Relaxed crystal structures

YMg2Pd3 (P-3m1), relaxed in r2SCAN:
{"group": "P-3m1", "cell": {"a": 4.664, "c": 5.707}, "sites": [["Y", "1a", 0, 0, 0], ["Pd", "1b", 0, 0, 0.5], ["Pd", "2d", "1/3", "2/3", 0.1795], ["Mg", "2d", "1/3", "2/3", 0.6522]]}

Lu2YAl3 (P-3m1), relaxed in r2SCAN:
{"group": "P-3m1", "cell": {"a": 4.993, "c": 6.12}, "sites": [["Y", "1a", 0, 0, 0], ["Al", "1b", 0, 0, 0.5], ["Al", "2d", "1/3", "2/3", 0.1691], ["Lu", "2d", "1/3", "2/3", 0.6625]]}

Lu2YMg3 (P-3m1), relaxed in r2SCAN:
{"group": "P-3m1", "cell": {"a": 5.301, "c": 6.498}, "sites": [["Y", "1a", 0, 0, 0], ["Mg", "1b", 0, 0, 0.5], ["Mg", "2d", "1/3", "2/3", 0.1653], ["Lu", "2d", "1/3", "2/3", 0.6586]]}

Lu2YHg3 (P-3m1), relaxed in r2SCAN:
{"group": "P-3m1", "cell": {"a": 5.158, "c": 6.323}, "sites": [["Y", "1a", 0, 0, 0], ["Hg", "1b", 0, 0, 0.5], ["Hg", "2d", "1/3", "2/3", 0.1696], ["Lu", "2d", "1/3", "2/3", 0.6604]]}

Lu2YMg3 (P4/mmm), relaxed in r2SCAN:
{"group": "P4/mmm", "cell": {"a": 3.732, "c": 11.366}, "sites": [["Y", "1a", 0, 0, 0], ["Lu", "2g", 0, 0, 0.3365], ["Mg", "2h", 0.5, 0.5, 0.1731], ["Mg", "1d", 0.5, 0.5, 0.5]]}

YTh2Mg3 (P-3m1), relaxed in r2SCAN:
{"group": "P-3m1", "cell": {"a": 5.413, "c": 6.647}, "sites": [["Y", "1a", 0, 0, 0], ["Mg", "1b", 0, 0, 0.5], ["Mg", "2d", "1/3", "2/3", 0.1637], ["Th", "2d", "1/3", "2/3", 0.6687]]}

YMg2Ag3 (P-3m1), relaxed in r2SCAN:
{"group": "P-3m1", "cell": {"a": 4.839, "c": 5.983}, "sites": [["Y", "1a", 0, 0, 0], ["Ag", "1b", 0, 0, 0.5], ["Ag", "2d", "1/3", "2/3", 0.1796], ["Mg", "2d", "1/3", "2/3", 0.6528]]}
